Relaxed structures from a DFT study of a Si vacancy near the interface of pseudomorphic Si0.75Ge0.25 on Si(001)

They can include metastable forms and reference structures, such as a clean host or a free molecule. Learned potentials proposed many of the starting structures, and made any amorphous part.

A periodic cell (Ge30Si209, charge -1, net moment 1 μB), relaxed in r2SCAN:
239
Lattice="12.174 0 0 0 12.174 0 0 0 32.9198" pbc="T T T"
Si 7.913 0.605 0.689
Si 11.562 1.859 0.69
Si 3.037 3.037 0.711
Si 6.681 4.292 0.693
Ge 10.343 5.481 0.716
Si 1.829 6.689 0.711
Si 5.468 7.931 0.711
Ge 9.119 9.142 0.717
Ge 0.625 10.315 0.692
Si 4.266 11.57 0.717
Ge 0.01 0.033 2.089
Si 3.655 1.221 2.084
Ge 7.312 2.449 2.088
Si 10.97 3.636 2.105
Si 2.408 4.854 2.064
Si 6.105 6.112 2.061
Si 9.748 7.315 2.122
Si 1.23 8.487 2.109
Si 4.856 9.745 2.092
Si 8.472 10.987 2.092
Ge 4.247 5.501 3.445
Si 7.911 6.712 3.444
Si 1.857 0.617 3.472
Si 5.468 1.802 3.462
Si 9.168 3.033 3.481
Si 0.604 4.275 3.461
Si 11.58 7.9 3.476
Si 3.038 9.144 3.472
Si 6.671 10.358 3.467
Ge 10.307 11.577 3.502
Si 6.089 0.012 4.844
Si 3.612 7.327 4.845
Si 7.296 8.521 4.797
Si 10.98 9.718 4.83
Si 2.464 10.986 4.832
Si 9.723 1.25 4.907
Ge 1.205 2.438 4.881
Ge 4.866 3.626 4.881
Ge 8.534 4.876 4.859
Si 0.001 6.079 4.852
Si 7.888 0.645 6.233
Si 1.815 6.687 6.221
Ge 5.479 7.893 6.212
Ge 9.144 9.087 6.2
Ge 0.622 10.372 6.234
Si 4.261 11.629 6.206
Si 11.534 1.831 6.297
Si 3.027 3.056 6.293
Si 6.705 4.249 6.264
Si 10.384 5.471 6.256
Si 3.66 1.236 7.636
Si 7.298 2.439 7.637
Si 2.431 4.892 7.624
Si 6.082 6.047 7.618
Si 9.721 7.257 7.618
Si 1.217 8.498 7.589
Ge 4.877 9.803 7.601
Ge 8.533 10.971 7.616
Si 0.005 0.025 7.668
Si 10.952 3.666 7.661
Si 1.853 0.609 9.016
Si 5.475 1.858 9.016
Si 9.106 3.063 9.021
Si 0.623 4.277 9.012
Si 4.25 5.491 8.987
Si 7.885 6.712 8.965
Ge 11.555 7.923 9.003
Ge 3.033 9.08 9.01
Si 6.723 10.308 9.009
Si 10.362 11.578 9.034
Si 9.713 1.23 10.372
Si 1.266 2.449 10.364
Si 4.87 3.693 10.38
Si 8.464 4.915 10.351
Si 0.084 6.107 10.395
Ge 7.032 8.413 10.444
Si 10.894 9.748 10.42
Si 2.397 10.926 10.377
Ge 6.109 12.159 10.376
Ge 3.971 7.348 10.491
Ge 11.586 1.806 11.741
Ge 10.329 5.559 11.721
Si 1.947 6.692 11.738
Si 8.997 9.162 11.723
Si 7.905 0.705 11.787
Si 3.081 2.997 11.759
Si 6.608 4.521 11.765
Si 0.592 10.313 11.757
Ge 4.297 11.323 11.788
Si 3.657 1.111 13.117
Si 7.267 2.604 13.093
Si 2.47 4.852 13.128
Si 5.943 6.484 13.148
Si 9.663 7.389 13.121
Si 1.266 8.495 13.107
Si 8.492 11.002 13.13
Si 0.008 12.124 13.143
Ge 10.947 3.69 13.154
Ge 5.027 9.264 13.189
Si 1.837 0.557 14.492
Ge 5.472 1.844 14.497
Si 9.072 3.112 14.508
Si 0.649 4.273 14.493
Si 4.254 5.535 14.515
Si 7.864 6.769 14.511
Ge 11.549 7.957 14.475
Si 3.041 9.075 14.548
Si 6.723 10.333 14.543
Si 10.336 11.561 14.487
Ge 9.703 1.24 15.868
Ge 1.232 2.422 15.878
Si 4.868 3.705 15.884
Si 8.481 4.924 15.874
Ge 0.005 6.084 15.904
Si 3.612 7.289 15.946
Si 7.344 8.557 15.941
Si 10.948 9.782 15.9
Si 2.447 10.935 15.877
Si 6.077 12.157 15.889
Si 7.875 0.6 17.273
Si 11.55 1.839 17.273
Si 3.069 3.073 17.267
Si 6.686 4.286 17.256
Si 10.306 5.484 17.264
Si 1.824 6.702 17.325
Si 5.477 7.93 17.256
Si 9.157 9.149 17.295
Si 0.612 10.364 17.251
Si 4.252 11.57 17.252
Si 12.169 0.012 18.623
Si 3.657 1.23 18.616
Si 7.291 2.448 18.617
Si 10.937 3.663 18.627
Si 6.08 6.107 18.628
Si 9.745 7.312 18.642
Si 1.205 8.546 18.642
Si 4.864 9.75 18.625
Si 8.519 10.97 18.644
Si 2.428 4.868 18.655
Si 1.824 0.627 19.981
Si 5.474 1.837 19.989
Si 9.117 3.047 19.989
Si 0.592 4.266 19.997
Si 4.26 5.49 19.999
Si 7.908 6.709 19.992
Si 11.563 7.923 20.006
Si 3.039 9.149 19.994
Si 6.688 10.356 19.994
Si 10.348 11.579 19.997
Si 6.083 0.012 21.353
Si 9.734 1.228 21.358
Si 1.207 2.442 21.355
Si 4.867 3.662 21.356
Si 8.515 4.878 21.351
Si -0.001 6.096 21.362
Si 3.646 7.319 21.356
Si 7.298 8.532 21.358
Si 10.948 9.751 21.36
Si 2.43 10.976 21.351
Si 7.909 0.616 22.718
Si 11.559 1.835 22.72
Si 3.036 3.055 22.714
Si 6.693 4.268 22.718
Si 10.342 5.486 22.716
Si 1.824 6.706 22.721
Si 5.472 7.923 22.718
Si 9.123 9.141 22.721
Si 0.604 10.361 22.715
Si 4.256 11.58 22.715
Si 12.167 0.009 24.082
Si 3.646 1.23 24.078
Si 7.301 2.442 24.079
Si 10.952 3.662 24.081
Si 2.432 4.879 24.08
Si 6.083 6.095 24.079
Si 9.734 7.312 24.079
Si 1.212 8.534 24.078
Si 4.864 9.751 24.077
Si 8.516 10.966 24.084
Si 1.821 0.621 25.441
Si 5.473 1.834 25.439
Si 9.127 3.05 25.442
Si 0.605 4.272 25.442
Si 4.258 5.486 25.441
Si 7.91 6.702 25.441
Si 11.56 7.922 25.441
Si 3.039 9.142 25.439
Si 6.689 10.356 25.442
Si 10.343 11.574 25.445
Si 6.08 0.008 26.803
Si 9.736 1.226 26.808
Si 1.214 2.446 26.805
Si 4.867 3.66 26.802
Si 8.516 4.874 26.804
Si 12.169 6.097 26.805
Si 3.648 7.314 26.799
Si 7.301 8.529 26.802
Si 10.952 9.747 26.805
Si 2.431 10.968 26.802
Si 7.905 0.616 28.165
Si 11.564 1.837 28.169
Si 3.043 3.053 28.165
Si 6.69 4.265 28.167
Si 10.342 5.482 28.165
Si 1.825 6.707 28.163
Si 5.475 7.918 28.16
Si 9.126 9.139 28.166
Si 0.607 10.356 28.163
Si 4.255 11.574 28.167
Si 0.002 0.008 29.526
Si 3.649 1.228 29.531
Si 7.296 2.439 29.531
Si 10.954 3.661 29.535
Si 2.435 4.881 29.525
Si 6.077 6.091 29.526
Si 9.73 7.308 29.523
Si 1.218 8.532 29.526
Si 4.869 9.742 29.52
Si 8.517 10.966 29.529
Si 1.825 0.615 30.892
Si 5.472 1.833 30.9
Si 9.122 3.046 30.891
Si 0.614 4.272 30.89
Si 4.255 5.486 30.898
Si 7.9 6.703 30.884
Si 11.561 7.915 30.877
Si 3.051 9.132 30.888
Si 6.688 10.356 30.888
Si 10.348 11.579 30.884
Si 8.494 4.873 32.239
Si 0.018 6.104 32.246
Si 7.273 8.522 32.245
Si 10.95 9.741 32.222
Si 2.469 10.966 32.241
Si 6.083 0.003 32.26
Si 9.74 1.224 32.258
Si 1.219 2.444 32.253
Si 4.857 3.659 32.264
Si 3.649 7.31 32.268

A periodic cell (Ge30Si209), relaxed in r2SCAN:
239
Lattice="12.174 0 0 0 12.174 0 0 0 32.9198" pbc="T T T"
Si 7.918 0.598 0.693
Si 11.566 1.853 0.692
Si 3.042 3.028 0.713
Si 6.683 4.284 0.697
Ge 10.345 5.474 0.72
Si 1.831 6.682 0.713
Si 5.47 7.924 0.712
Ge 9.121 9.136 0.716
Ge 0.629 10.307 0.69
Si 4.271 11.563 0.719
Ge 0.016 0.023 2.083
Si 3.66 1.211 2.086
Ge 7.313 2.44 2.091
Si 10.97 3.628 2.108
Si 2.411 4.845 2.062
Si 6.108 6.106 2.062
Si 9.751 7.311 2.12
Si 1.232 8.481 2.109
Si 4.858 9.738 2.093
Si 8.478 10.978 2.094
Ge 4.249 5.494 3.443
Si 7.915 6.708 3.442
Si 1.861 0.602 3.468
Si 5.471 1.793 3.467
Si 9.168 3.022 3.485
Si 0.608 4.266 3.458
Si 11.581 7.899 3.474
Si 3.038 9.137 3.471
Si 6.674 10.351 3.465
Ge 10.317 11.57 3.499
Si 6.091 -0.001 4.847
Si 0.008 6.075 4.839
Si 3.613 7.319 4.843
Si 7.305 8.517 4.795
Si 10.99 9.717 4.833
Si 2.465 10.973 4.836
Si 9.727 1.235 4.906
Ge 1.201 2.421 4.869
Ge 4.865 3.62 4.88
Ge 8.537 4.873 4.856
Si 7.891 0.626 6.233
Si 10.399 5.456 6.24
Si 1.813 6.686 6.215
Ge 5.484 7.885 6.202
Ge 9.152 9.09 6.198
Si 4.261 11.618 6.208
Si 11.538 1.816 6.292
Si 3.019 3.035 6.279
Si 6.707 4.245 6.259
Ge 0.627 10.369 6.25
Si 3.654 1.225 7.633
Si 7.304 2.429 7.619
Si 10.955 3.651 7.649
Si 2.393 4.867 7.595
Si 6.084 6.05 7.613
Si 9.766 7.255 7.587
Si 1.225 8.49 7.602
Ge 4.889 9.787 7.6
Ge 8.544 10.963 7.634
Si 0.003 0.024 7.683
Si 4.226 5.425 8.929
Si 7.947 6.663 8.913
Si 1.849 0.624 9.027
Si 5.483 1.85 8.986
Si 9.113 3.035 8.997
Si 0.606 4.265 9.02
Ge 11.569 7.912 9.021
Ge 3.035 9.129 9.013
Si 6.705 10.346 9.016
Si 10.366 11.575 9.06
Si 8.467 4.876 10.323
Ge 6.118 0.024 10.392
Si 9.722 1.238 10.388
Si 1.275 2.464 10.388
Si 4.877 3.675 10.351
Si 0.027 6.074 10.418
Ge 3.698 7.22 10.398
Ge 7.307 8.456 10.359
Si 10.935 9.746 10.438
Si 2.394 10.956 10.399
Si 6.559 4.66 11.687
Ge 10.276 5.543 11.745
Si 7.901 0.771 11.804
Ge 11.595 1.819 11.759
Si 3.104 3.039 11.772
Si 1.852 6.641 11.806
Si 5.667 7.39 11.766
Si 9.081 9.177 11.792
Si 0.603 10.321 11.784
Ge 4.275 11.434 11.786
Si 3.664 1.177 13.142
Si 7.261 2.725 13.084
Si 1.19 8.475 13.132
Ge 4.952 9.42 13.142
Si 8.479 11.039 13.144
Ge 11.012 3.714 13.182
Si 2.676 4.908 13.187
Si 9.462 7.3 13.175
Si 0.011 12.136 13.162
Si 1.847 0.569 14.505
Ge 5.503 1.881 14.513
Si 9.097 3.142 14.521
Si 0.765 4.303 14.512
Ge 11.435 7.906 14.497
Si 3.016 9.048 14.54
Si 6.705 10.322 14.537
Si 10.331 11.568 14.503
Si 4.594 5.598 14.581
Si 7.553 6.626 14.575
Ge 9.7 1.25 15.876
Ge 1.251 2.427 15.899
Si 4.901 3.708 15.942
Si 8.472 4.916 15.922
Ge 0.017 6.076 15.919
Si 3.679 7.286 15.941
Si 7.286 8.522 15.936
Si 10.919 9.768 15.905
Si 2.449 10.924 15.871
Si 6.081 12.159 15.883
Si 0.607 10.349 17.241
Si 7.877 0.59 17.28
Si 11.553 1.843 17.279
Si 3.078 3.073 17.297
Si 6.71 4.25 17.327
Si 10.318 5.477 17.286
Si 1.856 6.701 17.312
Si 5.467 7.957 17.318
Si 9.127 9.124 17.285
Si 4.253 11.571 17.253
Si 12.172 0.002 18.618
Si 3.663 1.223 18.632
Si 10.941 3.654 18.646
Si 9.746 7.309 18.649
Si 1.221 8.542 18.637
Si 8.511 10.953 18.644
Si 7.303 2.414 18.663
Si 2.436 4.873 18.666
Si 6.087 6.103 18.652
Si 4.859 9.774 18.663
Si 1.823 0.618 19.986
Si 5.474 1.821 20.017
Si 9.13 3.031 20.016
Si 0.597 4.265 20.008
Si 4.265 5.489 20.018
Si 7.915 6.703 20.011
Si 11.574 7.92 20.004
Si 3.034 9.153 20.013
Si 6.693 10.358 20.017
Si 10.349 11.564 19.991
Si 6.087 0.004 21.381
Si 9.746 1.209 21.37
Si 1.214 2.436 21.361
Si 4.869 3.655 21.371
Si 8.521 4.869 21.366
Si 0.001 6.094 21.368
Si 3.648 7.318 21.369
Si 7.302 8.527 21.372
Si 10.955 9.745 21.363
Si 2.426 10.975 21.369
Si 7.918 0.609 22.733
Si 11.568 1.825 22.73
Si 3.039 3.047 22.725
Si 6.697 4.262 22.73
Si 10.347 5.481 22.726
Si 1.825 6.702 22.73
Si 5.476 7.919 22.73
Si 9.131 9.135 22.729
Si 0.603 10.357 22.729
Si 4.256 11.571 22.732
Si 12.172 0.003 24.096
Si 3.649 1.224 24.09
Si 7.308 2.437 24.091
Si 10.958 3.655 24.087
Si 2.433 4.873 24.088
Si 6.086 6.089 24.088
Si 9.738 7.306 24.088
Si 1.214 8.528 24.088
Si 4.866 9.744 24.09
Si 8.523 10.958 24.095
Si 5.478 1.828 25.448
Si 0.608 4.265 25.45
Si 4.26 5.479 25.448
Si 7.913 6.696 25.449
Si 3.041 9.134 25.449
Si 1.825 0.613 25.453
Si 9.133 3.045 25.451
Si 11.563 7.916 25.45
Si 6.693 10.349 25.451
Si 10.347 11.568 25.457
Si 6.084 0.002 26.811
Si 9.739 1.221 26.817
Si 1.218 2.44 26.814
Si 4.87 3.653 26.809
Si 8.52 4.869 26.811
Si 12.172 6.089 26.813
Si 3.65 7.306 26.806
Si 7.305 8.522 26.81
Si 10.956 9.74 26.814
Si 2.435 10.96 26.811
Si 7.909 0.61 28.172
Si 11.567 1.831 28.176
Si 3.047 3.046 28.172
Si 6.693 4.259 28.172
Si 10.345 5.476 28.172
Si 1.828 6.699 28.17
Si 5.478 7.91 28.166
Si 9.129 9.132 28.173
Si 0.611 10.349 28.172
Si 4.26 11.567 28.174
Si 0.005 0.002 29.531
Si 3.654 1.222 29.536
Si 7.3 2.433 29.536
Si 10.957 3.655 29.541
Si 2.438 4.874 29.531
Si 6.08 6.084 29.531
Si 9.733 7.301 29.529
Si 1.221 8.524 29.532
Si 4.873 9.735 29.525
Si 8.52 10.96 29.534
Si 1.829 0.609 30.896
Si 5.477 1.826 30.905
Si 9.125 3.04 30.896
Si 0.618 4.265 30.894
Si 4.258 5.479 30.902
Si 7.903 6.696 30.888
Si 11.563 7.907 30.881
Si 3.055 9.124 30.892
Si 6.691 10.349 30.891
Si 10.351 11.572 30.888
Si 8.496 4.866 32.244
Si 7.274 8.515 32.247
Si 10.953 9.734 32.223
Si 2.474 10.959 32.242
Si 9.743 1.217 32.262
Si 1.223 2.437 32.257
Si 4.861 3.652 32.268
Si 0.02 6.096 32.25
Si 3.651 7.303 32.27
Si 6.088 12.17 32.263

A periodic cell (Ge30Si209), relaxed in r2SCAN:
239
Lattice="12.174 0 0 0 12.174 0 0 0 32.9198" pbc="T T T"
Si 7.913 0.606 0.684
Si 11.56 1.861 0.682
Si 3.034 3.04 0.706
Si 6.68 4.295 0.686
Ge 10.342 5.482 0.713
Si 1.826 6.691 0.706
Si 5.467 7.933 0.706
Ge 9.119 9.144 0.712
Ge 0.624 10.317 0.689
Si 4.263 11.571 0.71
Ge 0.007 0.038 2.081
Si 3.652 1.222 2.074
Ge 7.313 2.452 2.077
Si 10.971 3.636 2.099
Si 2.403 4.856 2.06
Si 6.104 6.114 2.054
Si 9.748 7.317 2.116
Si 1.228 8.488 2.104
Si 4.855 9.748 2.086
Si 8.473 10.988 2.087
Si 5.468 1.805 3.445
Ge 4.246 5.504 3.435
Si 7.912 6.712 3.436
Si 1.851 0.627 3.463
Si 9.171 3.028 3.472
Si 0.601 4.278 3.461
Si 11.579 7.902 3.473
Si 3.035 9.149 3.463
Si 6.671 10.362 3.458
Ge 10.307 11.58 3.498
Si 6.091 0.021 4.828
Ge 8.541 4.874 4.844
Si 3.611 7.33 4.834
Si 7.296 8.522 4.785
Si 10.981 9.72 4.825
Si 2.455 10.994 4.815
Si 9.724 1.25 4.906
Ge 1.204 2.445 4.882
Ge 4.864 3.624 4.863
Si 12.17 6.082 4.851
Si 7.884 0.645 6.228
Si 6.714 4.229 6.233
Si 1.817 6.692 6.214
Ge 5.479 7.895 6.197
Ge 9.142 9.085 6.193
Ge 0.622 10.38 6.23
Si 4.251 11.657 6.173
Si 11.534 1.834 6.297
Si 3.033 3.064 6.289
Si 10.379 5.469 6.257
Ge 4.862 9.83 7.548
Si 3.655 1.244 7.633
Si 7.302 2.439 7.634
Si 2.435 4.903 7.621
Si 6.096 6.028 7.572
Si 9.722 7.263 7.617
Si 1.209 8.499 7.579
Ge 8.534 10.967 7.607
Si 12.171 0.025 7.669
Si 10.958 3.67 7.664
Si 7.877 6.675 8.948
Si 1.846 0.617 9.013
Si 5.476 1.863 9.008
Si 9.113 3.06 9.02
Si 0.638 4.282 9.014
Si 4.292 5.472 8.964
Ge 11.556 7.923 9.008
Ge 3.033 9.13 8.978
Si 6.681 10.345 8.976
Si 10.349 11.575 9.037
Ge 6.96 8.406 10.345
Si 9.71 1.228 10.376
Si 1.271 2.454 10.366
Si 4.89 3.692 10.387
Si 8.496 4.911 10.361
Si 0.149 6.128 10.391
Ge 4.037 7.391 10.382
Si 10.835 9.728 10.418
Si 2.368 10.936 10.38
Ge 6.088 12.171 10.382
Ge 11.588 1.804 11.742
Ge 10.378 5.565 11.724
Si 8.914 9.127 11.746
Si 7.9 0.696 11.787
Si 3.091 3.001 11.759
Si 6.636 4.503 11.778
Si 2.04 6.726 11.757
Si 0.552 10.303 11.758
Ge 4.274 11.333 11.795
Si 3.654 1.12 13.126
Si 7.275 2.587 13.107
Si 2.497 4.855 13.133
Si 9.66 7.372 13.126
Si 1.277 8.507 13.11
Si 8.471 10.995 13.137
Si 0.002 12.122 13.145
Ge 10.959 3.686 13.158
Si 5.971 6.42 13.199
Ge 5.016 9.294 13.202
Si 1.835 0.555 14.495
Ge 5.474 1.837 14.507
Si 9.081 3.105 14.514
Si 0.661 4.278 14.492
Si 4.262 5.513 14.549
Si 7.883 6.747 14.541
Ge 11.554 7.952 14.474
Si 10.332 11.55 14.486
Si 3.042 9.08 14.564
Si 6.717 10.33 14.562
Ge 9.705 1.23 15.871
Ge 1.238 2.422 15.879
Si 4.875 3.686 15.911
Si 8.491 4.904 15.897
Ge 0.007 6.08 15.907
Si 10.953 9.777 15.901
Si 2.449 10.941 15.891
Si 6.074 12.155 15.906
Si 3.618 7.287 15.954
Si 7.345 8.548 15.95
Si 7.88 0.595 17.281
Si 11.554 1.834 17.272
Si 3.068 3.062 17.281
Si 6.692 4.276 17.274
Si 10.315 5.476 17.275
Si 1.825 6.699 17.329
Si 5.48 7.924 17.268
Si 9.162 9.142 17.299
Si 0.613 10.36 17.257
Si 4.252 11.567 17.268
Si 12.172 0.009 18.627
Si 3.656 1.225 18.632
Si 7.295 2.439 18.63
Si 10.943 3.653 18.634
Si 6.083 6.1 18.638
Si 9.749 7.307 18.648
Si 1.207 8.542 18.647
Si 4.866 9.745 18.635
Si 8.523 10.963 18.648
Si 2.429 4.863 18.66
Si 1.823 0.621 19.991
Si 5.476 1.832 20
Si 9.122 3.041 19.997
Si 0.595 4.26 20.004
Si 4.26 5.485 20.005
Si 7.911 6.704 19.999
Si 11.566 7.919 20.012
Si 3.04 9.143 20
Si 6.692 10.351 20
Si 10.351 11.575 20
Si 6.086 0.005 21.36
Si 9.737 1.223 21.363
Si 1.209 2.437 21.362
Si 4.868 3.657 21.363
Si 8.518 4.873 21.356
Si 0 6.09 21.366
Si 3.647 7.313 21.361
Si 7.3 8.527 21.363
Si 10.95 9.747 21.364
Si 2.431 10.97 21.358
Si 7.911 0.611 22.722
Si 11.56 1.831 22.726
Si 3.038 3.05 22.72
Si 6.695 4.265 22.722
Si 10.343 5.482 22.72
Si 1.824 6.701 22.724
Si 5.473 7.919 22.722
Si 9.125 9.138 22.725
Si 0.605 10.357 22.721
Si 4.257 11.575 22.72
Si 12.169 0.005 24.086
Si 3.647 1.225 24.082
Si 7.302 2.438 24.082
Si 10.953 3.659 24.085
Si 2.432 4.875 24.084
Si 6.084 6.092 24.081
Si 9.735 7.309 24.081
Si 1.213 8.529 24.082
Si 4.865 9.747 24.08
Si 8.517 10.962 24.087
Si 1.822 0.617 25.444
Si 5.474 1.832 25.442
Si 9.127 3.047 25.444
Si 0.605 4.269 25.444
Si 4.258 5.483 25.442
Si 7.91 6.7 25.443
Si 11.56 7.919 25.443
Si 3.039 9.139 25.441
Si 6.689 10.353 25.444
Si 10.343 11.571 25.448
Si 6.08 0.005 26.804
Si 9.735 1.224 26.809
Si 1.214 2.444 26.806
Si 4.866 3.657 26.803
Si 8.515 4.872 26.805
Si 12.169 6.094 26.806
Si 3.648 7.311 26.799
Si 7.301 8.526 26.803
Si 10.952 9.745 26.806
Si 2.431 10.965 26.803
Si 7.905 0.615 28.165
Si 11.563 1.836 28.168
Si 3.042 3.052 28.165
Si 6.689 4.264 28.166
Si 10.341 5.481 28.164
Si 1.824 6.705 28.163
Si 5.475 7.916 28.16
Si 9.125 9.138 28.166
Si 0.607 10.355 28.163
Si 4.255 11.572 28.167
Si 0.001 0.007 29.524
Si 3.649 1.227 29.529
Si 7.295 2.438 29.529
Si 10.953 3.66 29.533
Si 2.434 4.88 29.524
Si 6.076 6.091 29.524
Si 9.73 7.308 29.522
Si 1.218 8.53 29.525
Si 4.868 9.741 29.519
Si 8.516 10.965 29.528
Si 1.825 0.615 30.889
Si 5.471 1.833 30.898
Si 9.121 3.047 30.887
Si 0.613 4.272 30.886
Si 4.254 5.487 30.895
Si 7.9 6.705 30.881
Si 11.56 7.915 30.875
Si 3.049 9.131 30.886
Si 6.687 10.356 30.885
Si 10.347 11.579 30.881
Si 1.218 2.445 32.248
Si 8.494 4.875 32.235
Si 0.016 6.104 32.243
Si 7.272 8.523 32.241
Si 10.95 9.743 32.218
Si 2.468 10.966 32.237
Si 6.083 0.004 32.256
Si 9.738 1.225 32.252
Si 4.855 3.66 32.261
Si 3.648 7.31 32.265

A periodic cell (Ge30Si209, charge +1, net moment 1 μB), relaxed in r2SCAN:
239
Lattice="12.174 0 0 0 12.174 0 0 0 32.9198" pbc="T T T"
Si 7.921 0.597 0.694
Si 11.569 1.853 0.695
Si 3.044 3.029 0.714
Si 6.684 4.284 0.696
Ge 10.346 5.473 0.721
Si 1.833 6.685 0.713
Si 5.472 7.925 0.711
Ge 9.123 9.135 0.717
Ge 0.632 10.309 0.692
Si 4.272 11.564 0.718
Ge 0.019 0.026 2.09
Si 3.663 1.213 2.087
Ge 7.314 2.439 2.091
Si 10.971 3.628 2.112
Si 2.413 4.848 2.062
Si 6.11 6.108 2.061
Si 9.753 7.311 2.122
Si 1.235 8.484 2.111
Si 4.861 9.74 2.093
Si 8.482 10.977 2.097
Ge 4.253 5.495 3.442
Si 7.917 6.707 3.442
Si 1.868 0.604 3.475
Si 5.475 1.792 3.47
Si 9.169 3.018 3.488
Si 0.612 4.27 3.459
Si 11.585 7.897 3.477
Si 3.045 9.138 3.473
Si 6.677 10.352 3.467
Ge 10.322 11.567 3.505
Si 0.012 6.077 4.846
Si 3.619 7.32 4.843
Si 7.304 8.517 4.795
Si 10.995 9.713 4.84
Si 2.474 10.974 4.842
Si 9.726 1.232 4.912
Ge 1.209 2.429 4.872
Ge 4.872 3.623 4.879
Ge 8.538 4.873 4.856
Si 6.094 12.172 4.854
Si 7.892 0.621 6.245
Si 10.399 5.458 6.242
Si 1.825 6.684 6.219
Ge 5.489 7.881 6.205
Ge 9.15 9.087 6.198
Si 4.271 11.613 6.221
Si 11.542 1.819 6.286
Si 3.033 3.039 6.283
Si 6.712 4.246 6.262
Ge 0.641 10.36 6.254
Si 3.661 1.229 7.637
Si 7.306 2.434 7.627
Si 10.957 3.653 7.647
Si 2.411 4.871 7.604
Si 6.088 6.049 7.62
Si 9.757 7.256 7.59
Si 1.242 8.482 7.614
Ge 4.895 9.777 7.614
Ge 8.54 10.952 7.646
Si 0.009 0.025 7.665
Si 7.943 6.663 8.929
Si 1.85 0.616 9.012
Si 5.49 1.851 8.997
Si 9.119 3.039 9.003
Si 0.617 4.261 9.007
Si 4.247 5.426 8.953
Ge 11.569 7.917 9.007
Ge 3.058 9.108 9.044
Si 6.707 10.323 9.042
Si 10.374 11.584 9.041
Si 8.471 4.881 10.338
Ge 6.121 0.019 10.394
Si 9.724 1.236 10.38
Si 1.265 2.45 10.369
Si 4.872 3.673 10.376
Si 0.035 6.077 10.385
Ge 7.309 8.432 10.409
Si 10.956 9.765 10.412
Si 2.4 10.957 10.392
Ge 3.736 7.202 10.458
Ge 11.592 1.813 11.75
Si 6.583 4.61 11.723
Ge 10.31 5.536 11.726
Si 7.908 0.758 11.795
Si 3.078 3.017 11.76
Si 1.834 6.645 11.794
Si 9.118 9.209 11.769
Si 0.611 10.331 11.773
Ge 4.272 11.444 11.782
Si 5.707 7.372 11.899
Si 3.645 1.173 13.141
Si 7.252 2.687 13.092
Si 9.62 7.359 13.123
Si 1.224 8.496 13.117
Si 8.496 11.046 13.139
Ge 10.969 3.694 13.169
Si 2.521 4.855 13.153
Ge 4.956 9.458 13.156
Si 0.009 12.138 13.155
Si 1.834 0.569 14.506
Ge 5.481 1.87 14.504
Si 9.079 3.122 14.514
Si 0.68 4.271 14.52
Si 7.834 6.75 14.534
Ge 11.517 7.941 14.512
Si 3.023 9.072 14.537
Si 6.716 10.355 14.528
Si 10.337 11.578 14.501
Si 4.311 5.516 14.562
Ge 9.697 1.25 15.881
Ge 1.234 2.419 15.904
Si 4.872 3.699 15.919
Si 8.466 4.923 15.88
Ge 0.007 6.076 15.919
Si 3.644 7.295 15.925
Si 7.286 8.552 15.912
Si 10.923 9.784 15.905
Si 2.439 10.934 15.874
Si 6.072 12.17 15.887
Si 7.869 0.6 17.278
Si 11.543 1.841 17.288
Si 3.063 3.065 17.295
Si 6.689 4.279 17.285
Si 10.307 5.488 17.279
Si 1.841 6.703 17.319
Si 5.466 7.936 17.281
Si 9.132 9.136 17.281
Si 0.605 10.358 17.251
Si 4.247 11.57 17.25
Si 12.163 0.006 18.626
Si 3.654 1.22 18.632
Si 7.291 2.44 18.636
Si 10.93 3.662 18.64
Si 6.078 6.106 18.642
Si 9.729 7.314 18.643
Si 1.205 8.544 18.639
Si 4.856 9.76 18.637
Si 8.5 10.962 18.64
Si 2.431 4.873 18.662
Si 1.817 0.619 19.989
Si 5.471 1.831 20.003
Si 9.115 3.042 20.004
Si 0.59 4.271 20.003
Si 4.259 5.49 20.012
Si 7.904 6.707 20.007
Si 11.56 7.922 20.005
Si 3.033 9.149 20.002
Si 6.682 10.354 20.006
Si 10.34 11.565 19.992
Si 6.081 0.009 21.366
Si 9.731 1.218 21.361
Si 1.204 2.441 21.358
Si 4.863 3.659 21.366
Si 8.512 4.874 21.362
Si 12.165 6.096 21.366
Si 3.642 7.319 21.364
Si 7.293 8.53 21.368
Si 10.944 9.746 21.363
Si 2.423 10.972 21.362
Si 7.908 0.61 22.726
Si 11.557 1.828 22.722
Si 3.033 3.051 22.72
Si 6.69 4.264 22.727
Si 10.339 5.483 22.724
Si 1.82 6.705 22.726
Si 5.469 7.921 22.728
Si 9.121 9.136 22.728
Si 0.6 10.356 22.723
Si 4.253 11.575 22.724
Si 12.165 0.006 24.088
Si 3.643 1.226 24.084
Si 7.301 2.438 24.087
Si 10.95 3.657 24.084
Si 2.427 4.876 24.084
Si 6.08 6.092 24.086
Si 9.732 7.309 24.087
Si 1.209 8.53 24.086
Si 4.862 9.748 24.086
Si 8.515 10.962 24.091
Si 1.82 0.615 25.447
Si 5.473 1.83 25.445
Si 9.127 3.045 25.448
Si 0.603 4.266 25.446
Si 4.255 5.481 25.446
Si 7.908 6.698 25.448
Si 11.559 7.917 25.448
Si 3.038 9.137 25.446
Si 6.689 10.352 25.449
Si 10.343 11.57 25.452
Si 6.08 0.004 26.808
Si 9.736 1.223 26.814
Si 1.214 2.442 26.81
Si 4.866 3.655 26.806
Si 8.516 4.87 26.809
Si 12.168 6.091 26.81
Si 3.647 7.309 26.804
Si 7.301 8.524 26.808
Si 10.953 9.743 26.811
Si 2.43 10.964 26.808
Si 7.907 0.611 28.17
Si 11.565 1.832 28.174
Si 3.044 3.048 28.17
Si 6.69 4.26 28.171
Si 10.343 5.477 28.17
Si 1.825 6.7 28.168
Si 5.476 7.912 28.164
Si 9.127 9.134 28.171
Si 0.608 10.351 28.169
Si 4.256 11.569 28.171
Si 0.004 0.004 29.53
Si 3.652 1.224 29.535
Si 7.298 2.434 29.535
Si 10.956 3.657 29.54
Si 2.436 4.876 29.529
Si 6.078 6.086 29.529
Si 9.732 7.303 29.528
Si 1.219 8.526 29.531
Si 4.871 9.738 29.523
Si 8.519 10.962 29.533
Si 1.829 0.61 30.895
Si 5.477 1.827 30.904
Si 9.126 3.04 30.896
Si 0.617 4.266 30.894
Si 4.257 5.48 30.901
Si 7.902 6.697 30.887
Si 11.563 7.908 30.881
Si 3.054 9.126 30.89
Si 6.691 10.35 30.89
Si 10.351 11.574 30.887
Si 8.497 4.867 32.243
Si 7.276 8.517 32.246
Si 10.953 9.737 32.224
Si 2.474 10.961 32.242
Si 9.744 1.219 32.263
Si 1.223 2.439 32.257
Si 4.861 3.653 32.267
Si 0.02 6.098 32.251
Si 3.651 7.305 32.269
Si 6.089 12.171 32.263
